Relaxed structures from a DFT study of S substituting for Si at the metastable form of the coincidence interface of tetragonal MoSi2(110) with O-terminated α-quartz SiO2(0001)

They can include metastable forms and reference structures, such as a clean host or a free molecule. Learned potentials proposed many of the starting structures, and made any amorphous part.

A periodic cell (Mo47O84SSi128), relaxed in r2SCAN with the first 48 atoms held:
260
Lattice="13.5521 0 0 6.7438 11.755 0 -0.3492 -0.0214 22.9423" pbc="T T T"
Si 16.511 5.204 0.283
Si 14.201 8.97 0.311
Si 11.928 5.315 0.405
Si 16.348 10.415 0.366
Si 7.39 2.471 0.475
Si 7.372 5.053 0.524
Si 7.349 10.39 0.49
Si 11.913 10.464 0.505
Si 9.685 6.475 0.552
Si 2.932 2.704 0.697
Mo 14.153 3.912 0.733
Mo 16.514 7.814 0.707
Mo 9.684 11.626 0.666
Mo 9.665 3.846 0.772
Si 14.214 6.468 0.814
Mo 7.365 7.794 0.77
Mo 11.899 7.837 0.845
Mo 18.674 11.575 0.752
Mo 14.141 11.664 0.805
Si 5.2 1.276 0.875
Si 9.543 1.252 0.949
Mo 5.162 3.832 0.851
Si 5.188 6.374 0.884
Si 9.77 9.127 0.893
Si 18.676 9.068 0.992
Si 13.552 1.611 1.136
Si 11.629 4.915 20.429
Si 16.412 6.561 20.674
Si 6.897 3.696 20.789
Si 12.889 10.057 20.752
Si 10.749 0.169 20.889
Si 2.037 1.526 20.91
O 11.441 3.391 20.943
Si 7.869 8.209 20.998
O 2.691 5.187 21.535
O 13.506 8.804 21.571
O 2.252 0.127 21.681
O 7.321 2.45 21.734
O 11.479 5.898 21.707
O 16.265 7.817 21.652
O 6.627 4.956 21.784
O 17.121 10.687 21.896
O 12.354 11.065 21.929
O 11.217 1.247 22.045
O 7.086 9.258 22.014
O 1.825 2.641 22.101
O 8.364 7.029 22.054
Si 11.406 2.902 22.54
Mo 1.796 1.877 2.918
Si 8.573 3.197 2.946
Si 10.804 4.495 2.892
Si 15.307 4.52 2.934
Si 8.549 11.029 2.928
Si 13.07 11.012 2.942
Si 17.547 11.024 2.932
Si 8.533 0.542 3.044
Si 4.028 0.555 2.979
Mo 6.287 1.884 3.046
Mo 10.832 1.864 3.021
Si 4.046 3.221 2.998
Si 13.043 3.299 2.958
Si 6.302 4.473 2.962
Mo 4.032 5.824 3.048
Mo 8.556 5.818 2.973
Mo 13.073 5.834 2.999
Si 6.309 7.108 3.012
Si 10.821 7.124 2.981
Si 15.35 7.139 2.955
Si 8.514 8.405 2.968
Si 13.059 8.447 2.956
Mo 6.293 9.721 3.049
Si 13.07 0.465 3.105
Si 17.531 8.413 3.059
Mo 10.787 9.737 3.054
Mo 15.326 9.716 3.057
Si 5.191 1.234 5.23
Si 9.716 1.245 5.248
Si 2.895 2.534 5.23
Mo 9.697 3.846 5.247
Mo 14.201 3.839 5.225
Si 7.448 5.154 5.232
Si 9.669 6.446 5.22
Si 5.153 6.451 5.246
Si 14.18 6.468 5.234
Si 9.683 9.075 5.241
Mo 9.651 11.702 5.243
Si 0.667 1.246 5.258
Si 7.439 2.541 5.263
Si 11.94 2.544 5.259
Mo 5.167 3.85 5.265
Si 2.904 5.162 5.257
Si 11.944 5.161 5.253
Mo 7.425 7.753 5.261
Mo 11.939 7.762 5.263
Mo 16.452 7.758 5.307
Si 5.16 9.072 5.264
Si 14.202 9.084 5.251
Si 7.413 10.357 5.295
Si 11.933 10.371 5.276
Si 16.431 10.372 5.28
Mo 14.182 11.687 5.273
Mo 18.697 11.687 5.279
Si 4.039 0.566 7.467
Si 8.577 0.584 7.51
Si 13.055 0.569 7.54
Mo 1.774 1.898 7.5
Mo 6.321 1.88 7.508
Mo 10.819 1.899 7.516
Si 4.061 3.196 7.506
Si 6.3 4.492 7.525
Si 15.299 4.481 7.48
Mo 4.044 5.801 7.534
Mo 8.566 5.79 7.513
Mo 13.078 5.794 7.526
Si 6.326 7.134 7.5
Si 10.823 7.113 7.498
Si 8.551 8.407 7.534
Mo 6.306 9.714 7.469
Mo 10.801 9.72 7.505
Mo 15.304 9.752 7.539
Si 8.525 11.019 7.53
Si 8.585 3.194 7.552
Si 13.055 3.182 7.585
Si 10.82 4.476 7.572
Si 15.329 7.16 7.562
Si 13.092 8.434 7.575
Si 17.576 8.436 7.574
Si 13.068 11.027 7.563
Si 17.598 11.017 7.577
Si 0.603 1.273 9.73
Si 5.107 1.274 9.671
Si 2.924 2.472 9.705
Mo 5.158 3.871 9.658
Si 2.832 5.141 9.663
Si 9.717 6.429 9.733
Si 5.195 6.668 9.667
Mo 16.396 7.799 9.739
Mo 9.583 11.667 9.69
Mo 18.711 11.718 9.738
Si 9.785 1.238 9.77
Si 7.364 2.578 9.798
Mo 9.724 3.837 9.814
Mo 14.268 3.834 9.813
Si 7.463 5.103 9.75
Si 12.025 5.077 9.796
Si 14.179 6.527 9.759
Mo 7.477 7.693 9.769
Mo 11.97 7.777 9.752
Si 9.717 9.053 9.786
Si 7.292 10.272 9.761
Si 11.88 10.35 9.792
Si 16.493 10.36 9.786
Mo 14.139 11.699 9.776
Si 5.223 9.088 10.621
Mo 14.375 9.212 10.701
Mo 11.922 2.463 10.81
S 4.062 5.734 11.389
Si 8.828 11.297 11.923
Si 6.648 0.598 11.964
O 9.942 3.584 11.972
Si 15.399 3.843 11.987
Si 7.642 6.737 11.993
Si 12.171 7.508 12.087
O 4.953 8.858 12.278
O 5.228 1.243 12.485
O 3.211 3.031 12.462
O 12.45 1.955 12.621
O 14.81 9.595 12.572
O 7.467 11.711 12.73
O 8.713 5.783 12.754
O 9.488 10.132 12.825
O 13.379 6.769 12.862
O 6.376 6.723 13.035
O 11.173 8.038 13.24
O 7.452 0.293 13.342
Si 9.312 4.337 13.253
O 15.081 4.755 13.282
Si 4.325 2.264 13.385
Si 5.464 7.979 13.548
Si 13.27 0.934 13.574
Si 14.927 10.654 13.808
Si 10.305 9.245 13.879
O 8.077 3.535 14.02
Si 14.172 5.904 13.97
O 5.391 3.257 14.089
O 10.475 4.691 14.334
O 12.204 0.054 14.42
O 3.417 1.422 14.429
O 6.502 8.869 14.434
O 16.393 11.069 14.384
O 4.242 7.404 14.455
O 14.283 1.729 14.578
O 11.353 10.242 14.593
O 15.175 6.886 14.756
O 9.202 8.53 14.798
O 13.082 5.169 14.879
Si 6.76 3.396 14.981
O 14.034 10.04 15.01
Si 17.633 11.564 15.333
Si 2.131 1.687 15.4
Si 11.595 4.932 15.465
Si 16.611 7.007 15.504
Si 7.727 8.596 15.459
Si 12.563 10.126 15.671
O 6.573 4.722 15.887
O 6.841 2.097 15.966
O 2.318 3.127 16.083
O 10.583 1.177 16.175
O 3.332 5.582 16.243
O 7.516 7.177 16.158
O 11.229 6.263 16.322
O 11.715 3.601 16.37
O 17.94 10.384 16.405
O 2.14 0.479 16.469
O 12.306 8.754 16.458
O 7.748 9.813 16.496
O 16.475 8.187 16.6
O 12.496 11.456 16.574
Si 7.144 5.821 16.923
Si 6.416 1.06 17.147
Si 2.643 4.36 17.073
Si 11.099 2.352 17.184
Si 11.811 7.446 17.261
Si 17.225 9.355 17.437
Si 8.381 10.994 17.374
O 8.496 5.223 17.577
O 14.786 4.844 17.712
O 7.781 0.638 17.932
O 9.841 2.944 18.025
O 5.998 6.207 18.002
O 13.128 6.928 18.032
O 5.28 1.709 18.106
O 12.273 1.781 18.16
O 3.667 3.829 18.204
O 10.6 7.935 18.226
O 9.63 10.432 18.239
O 16.121 10.204 18.287
O 7.169 11.478 18.302
O 4.812 8.636 18.355
Si 9.239 4.306 18.678
Si 14.073 5.848 18.77
Si 15.226 11.376 18.981
Si 13.127 0.799 19.129
Si 4.424 2.694 19.076
Si 5.451 7.308 19.064
Si 10.248 9.229 19.134
O 10.454 5.167 19.331
O 15.256 6.617 19.537
O 8.117 3.936 19.772
O 13.099 5.022 19.762
O 11.621 9.697 19.826
O 9.482 0.488 19.945
O 6.755 7.723 19.949
O 14.039 10.729 19.852
O 3.309 1.887 19.951
O 5.497 3.413 20.039
O 4.318 6.596 19.953
O 18.809 11.681 20
O 0.643 1.588 20.059
O 9.146 8.813 20.249

A periodic cell (Mo47O84SSi128), relaxed in r2SCAN with the first 48 atoms held:
260
Lattice="13.5521 0 0 6.7438 11.755 0 -0.3492 -0.0214 22.9423" pbc="T T T"
Si 16.511 5.204 0.283
Si 14.201 8.97 0.311
Si 11.928 5.315 0.405
Si 16.348 10.415 0.366
Si 7.39 2.471 0.475
Si 7.372 5.053 0.524
Si 7.349 10.39 0.49
Si 11.913 10.464 0.505
Si 9.685 6.475 0.552
Si 2.932 2.704 0.697
Mo 14.153 3.912 0.733
Mo 16.514 7.814 0.707
Mo 9.684 11.626 0.666
Mo 9.665 3.846 0.772
Si 14.214 6.468 0.814
Mo 7.365 7.794 0.77
Mo 11.899 7.837 0.845
Mo 18.674 11.575 0.752
Mo 14.141 11.664 0.805
Si 5.2 1.276 0.875
Si 9.543 1.252 0.949
Mo 5.162 3.832 0.851
Si 5.188 6.374 0.884
Si 9.77 9.127 0.893
Si 18.676 9.068 0.992
Si 13.552 1.611 1.136
Si 11.629 4.915 20.429
Si 16.412 6.561 20.674
Si 6.897 3.696 20.789
Si 12.889 10.057 20.752
Si 10.749 0.169 20.889
Si 2.037 1.526 20.91
O 11.441 3.391 20.943
Si 7.869 8.209 20.998
O 2.691 5.187 21.535
O 13.506 8.804 21.571
O 2.252 0.127 21.681
O 7.321 2.45 21.734
O 11.479 5.898 21.707
O 16.265 7.817 21.652
O 6.627 4.956 21.784
O 17.121 10.687 21.896
O 12.354 11.065 21.929
O 11.217 1.247 22.045
O 7.086 9.258 22.014
O 1.825 2.641 22.101
O 8.364 7.029 22.054
Si 11.406 2.902 22.54
Mo 1.791 1.875 2.917
Si 8.567 3.193 2.938
Si 10.799 4.49 2.886
Si 15.302 4.518 2.926
Si 13.054 8.442 2.944
Si 8.544 11.028 2.918
Si 13.063 11.009 2.93
Si 17.541 11.023 2.914
Si 8.525 0.541 3.039
Si 4.022 0.553 2.973
Mo 6.282 1.877 3.043
Mo 10.826 1.859 3.02
Si 4.04 3.217 2.996
Si 13.042 3.296 2.959
Si 6.293 4.469 2.96
Mo 4.026 5.822 3.043
Mo 8.548 5.815 2.965
Mo 13.067 5.828 2.993
Si 6.302 7.104 3.003
Si 10.814 7.119 2.966
Si 15.345 7.135 2.95
Si 8.509 8.401 2.955
Mo 6.287 9.718 3.045
Mo 10.781 9.736 3.049
Mo 15.318 9.716 3.037
Si 13.063 0.463 3.097
Si 17.524 8.407 3.053
Si 0.66 1.245 5.245
Si 5.178 1.234 5.218
Si 9.706 1.243 5.237
Si 2.886 2.536 5.23
Si 11.931 2.542 5.247
Mo 9.684 3.84 5.235
Mo 14.197 3.832 5.232
Si 7.434 5.147 5.212
Si 11.936 5.15 5.238
Si 5.133 6.441 5.245
Si 9.656 6.436 5.199
Si 14.173 6.452 5.223
Mo 7.418 7.757 5.245
Mo 11.928 7.756 5.243
Si 9.674 9.071 5.225
Si 14.193 9.074 5.223
Si 16.424 10.364 5.217
Mo 9.643 11.697 5.237
Si 7.424 2.535 5.254
Mo 5.158 3.836 5.256
Si 2.884 5.147 5.251
Mo 16.425 7.77 5.298
Si 5.156 9.068 5.253
Si 7.409 10.355 5.263
Si 11.923 10.369 5.253
Mo 14.179 11.67 5.279
Mo 18.69 11.674 5.272
Mo 4.05 5.825 7.446
Si 6.315 7.111 7.44
Si 4.021 0.575 7.453
Si 8.56 0.602 7.495
Si 13.043 0.575 7.512
Mo 1.762 1.87 7.491
Mo 6.297 1.879 7.498
Mo 10.798 1.895 7.495
Si 4.018 3.229 7.527
Si 8.572 3.192 7.538
Si 6.275 4.475 7.511
Mo 8.552 5.779 7.5
Mo 13.052 5.782 7.504
Si 10.802 7.088 7.461
Si 8.543 8.395 7.502
Si 13.064 8.404 7.485
Si 17.58 8.408 7.533
Mo 6.28 9.696 7.497
Mo 10.785 9.712 7.484
Si 8.516 11.015 7.514
Si 13.021 11.03 7.545
Si 17.576 11.033 7.53
Si 13.054 3.172 7.551
Si 10.799 4.461 7.558
Si 15.322 4.482 7.583
Si 15.334 7.056 7.564
Mo 15.288 9.716 7.591
Si 5.075 1.265 9.65
Si 5.223 6.463 9.574
Si 0.609 1.216 9.72
Si 2.867 2.466 9.723
Si 7.318 2.594 9.744
Mo 5.099 3.88 9.685
Si 7.46 5.121 9.737
Si 9.691 6.43 9.708
Mo 7.447 7.697 9.715
Mo 11.985 7.746 9.673
Si 9.713 9.024 9.749
Mo 9.594 11.647 9.684
Mo 18.697 11.705 9.676
Si 9.8 1.29 9.792
Mo 14.187 3.765 9.79
Mo 9.689 3.852 9.826
Si 11.989 5.067 9.754
Si 14.272 6.317 9.768
Mo 16.486 7.794 9.835
Si 5.231 9.108 9.822
Si 7.354 10.315 9.77
Si 11.838 10.377 9.801
Si 16.429 10.5 9.797
Mo 14.093 11.737 9.758
Mo 14.238 9.04 9.904
Mo 12.044 2.495 10.776
S 3.872 5.753 11.276
Si 2.272 4.182 11.756
Si 8.887 11.336 11.938
Si 6.698 0.607 11.98
O 9.928 3.719 11.963
Si 7.59 6.824 11.977
Si 12.279 7.564 12.021
Si 16.69 8.892 11.967
O 3.399 3.147 12.443
O 5.331 1.277 12.571
O 12.513 1.973 12.596
O 0.792 0.005 12.746
O 8.658 5.895 12.78
O 13.525 6.963 12.859
O 18.037 8.881 12.892
O 15.592 9.688 12.865
O 9.548 10.187 12.857
O 6.299 6.833 12.982
O 15.143 4.842 13.097
O 11.247 8.096 13.148
O 7.584 0.269 13.299
Si 9.329 4.466 13.253
Si 4.415 2.345 13.41
Si 13.34 0.989 13.582
Si 5.439 7.929 13.803
Si 14.285 5.955 13.881
Si 10.356 9.238 13.863
O 8.146 3.621 14.046
Si 15.128 10.78 13.972
O 5.472 3.328 14.137
O 10.52 4.819 14.311
O 12.287 0.1 14.446
O 3.465 1.513 14.429
O 6.545 8.871 14.513
O 14.329 1.774 14.609
O 15.32 6.859 14.743
O 9.244 8.467 14.729
O 11.377 10.198 14.658
O 16.417 11.358 14.711
O 13.152 5.225 14.756
O 4.458 7.157 14.818
O 14.071 10.034 14.929
Si 6.835 3.518 15.011
Si 2.189 1.795 15.404
Si 11.675 5.078 15.407
Si 7.827 8.668 15.485
Si 17.796 11.703 15.478
Si 16.642 7.014 15.67
Si 12.639 10.186 15.672
O 6.651 4.899 15.833
O 2.358 3.268 16.023
O 6.932 2.265 16.052
O 10.812 1.345 16.247
O 11.348 6.463 16.193
O 7.596 7.346 16.348
O 11.77 3.825 16.425
O 7.938 9.997 16.36
O 12.603 11.591 16.446
O 18.069 10.491 16.526
O 2.243 0.664 16.56
O 3.265 5.697 16.572
O 16.466 8.352 16.564
O 12.475 8.897 16.606
Si 7.182 5.922 16.959
Si 6.468 1.157 17.148
Si 11.216 2.547 17.241
Si 2.583 4.368 17.177
Si 11.868 7.554 17.267
Si 8.438 11.133 17.37
Si 17.261 9.44 17.471
O 8.515 5.28 17.603
O 14.684 4.766 17.77
O 7.798 0.699 17.964
O 9.89 3.025 18.042
O 5.994 6.218 18.014
O 5.282 1.723 18.097
O 13.1 6.93 18.093
O 12.368 1.988 18.239
O 10.59 8.027 18.154
O 7.136 11.563 18.21
O 3.588 3.776 18.283
O 16.149 10.28 18.311
O 9.615 10.529 18.308
O 4.797 8.641 18.379
Si 9.245 4.358 18.7
Si 14.052 5.841 18.806
Si 15.222 11.421 19.009
Si 13.131 0.861 19.113
Si 4.422 2.667 19.102
Si 5.444 7.312 19.08
Si 10.235 9.274 19.13
O 10.461 5.221 19.345
O 15.275 6.604 19.515
O 8.12 3.953 19.775
O 13.112 5.022 19.821
O 11.617 9.696 19.833
O 14.027 10.737 19.84
O 18.782 11.73 19.94
O 9.456 0.523 19.996
O 3.341 1.834 19.984
O 5.501 3.409 20.038
O 4.324 6.591 19.969
O 6.75 7.728 19.955
O 0.658 1.586 20.068
O 9.14 8.805 20.231

A periodic cell (Mo47O84SSi128), relaxed in r2SCAN with the first 48 atoms held:
260
Lattice="13.5521 0 0 6.7438 11.755 0 -0.3492 -0.0214 22.9423" pbc="T T T"
Si 16.511 5.204 0.283
Si 14.201 8.97 0.311
Si 11.928 5.315 0.405
Si 16.348 10.415 0.366
Si 7.39 2.471 0.475
Si 7.372 5.053 0.524
Si 7.349 10.39 0.49
Si 11.913 10.464 0.505
Si 9.685 6.475 0.552
Si 2.932 2.704 0.697
Mo 14.153 3.912 0.733
Mo 16.514 7.814 0.707
Mo 9.684 11.626 0.666
Mo 9.665 3.846 0.772
Si 14.214 6.468 0.814
Mo 7.365 7.794 0.77
Mo 11.899 7.837 0.845
Mo 18.674 11.575 0.752
Mo 14.141 11.664 0.805
Si 5.2 1.276 0.875
Si 9.543 1.252 0.949
Mo 5.162 3.832 0.851
Si 5.188 6.374 0.884
Si 9.77 9.127 0.893
Si 18.676 9.068 0.992
Si 13.552 1.611 1.136
Si 11.629 4.915 20.429
Si 16.412 6.561 20.674
Si 6.897 3.696 20.789
Si 12.889 10.057 20.752
Si 10.749 0.169 20.889
Si 2.037 1.526 20.91
O 11.441 3.391 20.943
Si 7.869 8.209 20.998
O 2.691 5.187 21.535
O 13.506 8.804 21.571
O 2.252 0.127 21.681
O 7.321 2.45 21.734
O 11.479 5.898 21.707
O 16.265 7.817 21.652
O 6.627 4.956 21.784
O 17.121 10.687 21.896
O 12.354 11.065 21.929
O 11.217 1.247 22.045
O 7.086 9.258 22.014
O 1.825 2.641 22.101
O 8.364 7.029 22.054
Si 11.406 2.902 22.54
Mo 1.797 1.874 2.911
Si 8.569 3.194 2.939
Si 13.037 3.299 2.943
Si 10.798 4.495 2.886
Si 15.306 4.52 2.921
Si 15.35 7.137 2.946
Si 13.055 8.445 2.943
Si 8.547 11.026 2.919
Si 13.065 11.009 2.931
Si 17.543 11.023 2.916
Si 8.526 0.541 3.037
Si 4.026 0.552 2.973
Mo 6.286 1.878 3.042
Mo 10.827 1.86 3.014
Si 4.047 3.22 2.994
Si 6.299 4.471 2.959
Mo 4.03 5.824 3.038
Mo 8.55 5.818 2.967
Mo 13.069 5.832 2.989
Si 6.308 7.107 3.003
Si 10.815 7.122 2.969
Si 8.51 8.402 2.966
Mo 6.291 9.717 3.044
Mo 15.32 9.718 3.037
Si 13.067 0.459 3.093
Si 17.53 8.41 3.052
Mo 10.783 9.736 3.051
Si 0.665 1.244 5.234
Si 5.188 1.233 5.221
Si 9.709 1.245 5.231
Si 2.894 2.531 5.209
Si 11.935 2.544 5.235
Mo 9.689 3.844 5.233
Mo 14.191 3.83 5.2
Si 2.904 5.155 5.248
Si 7.435 5.153 5.231
Si 11.936 5.155 5.234
Si 9.654 6.441 5.206
Si 5.154 6.451 5.224
Si 14.172 6.458 5.2
Mo 11.931 7.757 5.248
Si 9.676 9.071 5.232
Si 14.196 9.078 5.224
Si 16.43 10.363 5.222
Mo 9.648 11.698 5.236
Si 7.428 2.542 5.253
Mo 5.17 3.839 5.254
Mo 7.411 7.753 5.265
Mo 16.434 7.775 5.29
Si 5.158 9.064 5.267
Si 7.412 10.355 5.263
Si 11.925 10.37 5.259
Mo 14.182 11.671 5.279
Mo 18.693 11.678 5.263
Si 15.284 4.454 7.425
Mo 3.996 5.786 7.424
Si 4.032 0.568 7.459
Si 8.57 0.601 7.484
Si 13.053 0.584 7.501
Mo 1.77 1.881 7.477
Mo 6.312 1.882 7.503
Mo 10.806 1.897 7.477
Si 4.064 3.195 7.497
Si 8.579 3.195 7.53
Mo 8.566 5.772 7.504
Mo 13.068 5.787 7.507
Si 10.8 7.097 7.47
Si 15.315 7.098 7.501
Si 8.529 8.397 7.509
Si 13.062 8.425 7.501
Mo 6.278 9.715 7.48
Mo 10.788 9.717 7.49
Si 8.518 11.019 7.517
Si 17.58 11.028 7.521
Si 13.049 3.168 7.554
Si 6.275 4.52 7.55
Si 10.81 4.465 7.555
Si 6.273 7.092 7.571
Si 17.61 8.369 7.576
Mo 15.292 9.715 7.594
Si 13.036 11.032 7.554
Si 2.871 5.134 9.501
Mo 11.958 -0.005 9.67
Si 0.606 1.271 9.717
Si 5.113 1.307 9.664
Si 2.901 2.458 9.679
Mo 5.153 3.881 9.702
Si 9.693 6.423 9.714
Mo 7.46 7.736 9.72
Mo 11.974 7.76 9.689
Si 9.67 9.018 9.747
Mo 9.594 11.671 9.684
Si 9.791 1.295 9.758
Si 7.381 2.594 9.752
Mo 9.722 3.844 9.822
Mo 14.292 3.83 9.758
Si 12.019 5.032 9.769
Si 7.483 5.138 9.777
Si 14.177 6.391 9.774
Mo 16.504 7.758 9.836
Si 5.257 9.105 9.824
Si 7.344 10.34 9.754
Si 11.832 10.379 9.808
Si 16.467 10.507 9.785
Mo 14.119 11.733 9.765
Mo 14.272 9.041 9.952
Mo 11.986 2.446 10.812
S 3.895 5.702 11.331
Si 15.721 4.137 11.894
Si 16.677 8.928 11.948
Si 8.875 11.331 11.932
Si 6.69 0.593 11.98
O 9.907 3.679 11.972
Si 7.524 6.74 11.952
Si 12.265 7.56 12.034
O 3.354 3.09 12.433
O 5.311 1.252 12.564
O 12.497 1.986 12.629
O 0.783 0.006 12.746
O 8.58 5.834 12.798
O 9.528 10.167 12.843
O 6.207 6.795 12.928
O 13.512 6.93 12.857
O 18.011 8.901 12.885
O 15.552 9.673 12.858
O 15.112 4.806 13.245
O 11.243 8.085 13.173
O 7.559 0.255 13.311
Si 9.289 4.42 13.257
Si 4.393 2.308 13.407
Si 13.329 0.978 13.59
Si 5.409 7.921 13.773
Si 14.238 5.967 13.943
Si 10.348 9.242 13.861
Si 15.106 10.765 13.977
O 5.438 3.306 14.13
O 8.118 3.559 14.051
O 10.471 4.797 14.319
O 3.449 1.481 14.432
O 12.276 0.085 14.45
O 6.55 8.829 14.47
O 14.316 1.764 14.616
O 11.375 10.219 14.631
O 16.41 11.332 14.7
O 13.089 5.263 14.806
O 15.269 6.889 14.784
O 4.416 7.171 14.796
O 9.25 8.482 14.752
O 14.06 10.022 14.948
Si 6.803 3.475 15.01
Si 2.176 1.762 15.411
Si 11.61 5.058 15.429
Si 7.811 8.638 15.473
Si 17.782 11.677 15.478
Si 16.62 7.01 15.677
Si 12.616 10.163 15.67
O 6.627 4.849 15.844
O 6.891 2.212 16.037
O 2.355 3.223 16.05
O 11.26 6.417 16.243
O 10.787 1.307 16.264
O 7.585 7.295 16.302
O 11.739 3.786 16.416
O 7.875 9.948 16.384
O 2.221 0.608 16.54
O 3.259 5.667 16.536
O 18.064 10.459 16.514
O 12.579 11.541 16.491
O 16.46 8.325 16.603
O 12.418 8.848 16.559
Si 7.171 5.889 16.95
Si 6.449 1.122 17.158
Si 11.197 2.515 17.249
Si 2.585 4.349 17.176
Si 11.837 7.521 17.272
Si 8.413 11.091 17.367
Si 17.263 9.426 17.484
O 8.508 5.254 17.595
O 14.691 4.757 17.772
O 7.794 0.687 17.962
O 5.993 6.212 18.01
O 5.274 1.706 18.107
O 9.88 3.002 18.057
O 13.101 6.914 18.065
O 12.363 1.97 18.237
O 10.588 8.004 18.191
O 7.131 11.545 18.223
O 3.599 3.779 18.284
O 16.158 10.278 18.319
O 9.605 10.499 18.291
O 4.809 8.64 18.39
Si 9.245 4.346 18.701
Si 14.053 5.838 18.8
Si 15.225 11.418 19.012
Si 13.131 0.852 19.118
Si 4.423 2.664 19.105
Si 5.449 7.304 19.081
Si 10.235 9.268 19.139
O 10.462 5.212 19.34
O 15.274 6.604 19.513
O 8.121 3.955 19.781
O 13.111 5.027 19.818
O 11.617 9.707 19.828
O 14.032 10.733 19.844
O 18.784 11.722 19.946
O 9.458 0.526 19.995
O 3.339 1.836 19.985
O 5.504 3.407 20.036
O 4.325 6.587 19.968
O 6.759 7.718 19.951
O 0.658 1.585 20.065
O 9.142 8.816 20.247
